Relaxed structures: CuFeI4

One point defect at a time was put into CuFeI4: Cu vacancy; I vacancy (site 2 of 2). The perfect cell has 36 atoms. Its lattice was held, and the atoms relaxed.

CuFeI4 (C2), spin-polarized, relaxed in PBEsol:
{"group": "C2", "cell": {"a": 8.484, "b": 11.278, "c": 6.005, "beta": 134.88}, "sites": [["Cu", "2a", 0, 0.0009, 0], ["Fe", "2b", 0, 0.2487, 0.5], ["I", "4c", 0.2458, 0.3748, 0.5001], ["I", "4c", 0.2498, 0.1254, 0.9968]]}

A neutral Cu vacancy in CuFeI4 (C2), 36-atom cell, spin-polarized, relaxed in PBEsol:
{"group": "C2", "cell": {"a": 19.024, "b": 11.278, "c": 12.01, "beta": 108.57}, "sites": [["Cu", "2a", 0, 0.3334, 0], ["Cu", "4c", 0.1667, 0.8319, 0.8342], ["Cu", "4c", 0.1671, 0.8331, 0.3342], ["Fe", "4c", 0.002, 0.0856, 0.7509], ["Fe", "4c", 0.167, 0.5845, 0.0832], ["Fe", "4c", 0.1673, 0.5849, 0.5817], ["I", "4c", 0.0806, 0.9542, 0.9147], ["I", "4c", 0.0809, 0.2084, 0.6691], ["I", "4c", 0.081, 0.9584, 0.4122], ["I", "4c", 0.0826, 0.2076, 0.1673], ["I", "4c", 0.0841, 0.7081, 0.6651], ["I", "4c", 0.0844, 0.7055, 0.1678], ["I", "4c", 0.085, 0.4586, 0.9195], ["I", "4c", 0.0868, 0.4577, 0.4264], ["I", "4c", 0.2485, 0.2121, 0.4961], ["I", "4c", 0.2485, 0.4578, 0.2458], ["I", "4c", 0.2494, 0.2085, 0.9969], ["I", "4c", 0.2498, 0.4603, 0.7479]]}

A neutral I vacancy (site 2 of 2) in CuFeI4 (C2), 36-atom cell, spin-polarized, relaxed in PBEsol:
35
Lattice="3.0157 9.0212 5.639 -3.0157 -9.0212 5.639 12.0095 0.0177 0" pbc="T T T"
Cu 11.988 0.02 0.009
Cu 6.412 0.585 0.557
I 1.482 -1.479 1.444
I 7.457 -1.502 1.391
I 10.456 1.511 1.437
I 4.327 1.612 1.398
Fe 2.959 0.021 2.848
Fe 8.938 0.011 2.814
I 10.572 4.47 4.114
I 1.548 -4.512 4.235
I 4.479 -1.446 4.227
I 7.47 1.472 4.247
I 10.403 -1.467 4.259
I 1.473 1.477 4.279
I 4.394 4.544 4.27
I 7.394 -4.527 4.385
Cu 9.022 3.024 5.544
Cu 3.061 -3.016 5.66
Cu 8.89 -2.897 5.74
Cu 2.91 3.035 5.71
I 10.464 -4.466 7.034
I 7.492 4.524 6.965
I 1.497 -1.549 7.073
I 7.332 -1.485 7.146
I 4.478 1.547 7.078
I 10.471 1.57 7.085
I 13.423 4.565 7.133
I 4.508 -4.494 7.161
Fe 7.018 -4.018 7.293
Fe 6.009 3.058 8.412
Fe -0.05 -2.99 8.462
Fe 11.94 3.052 8.516
I 7.514 1.576 9.826
I 10.486 -1.49 9.873
I 1.44 1.534 9.875
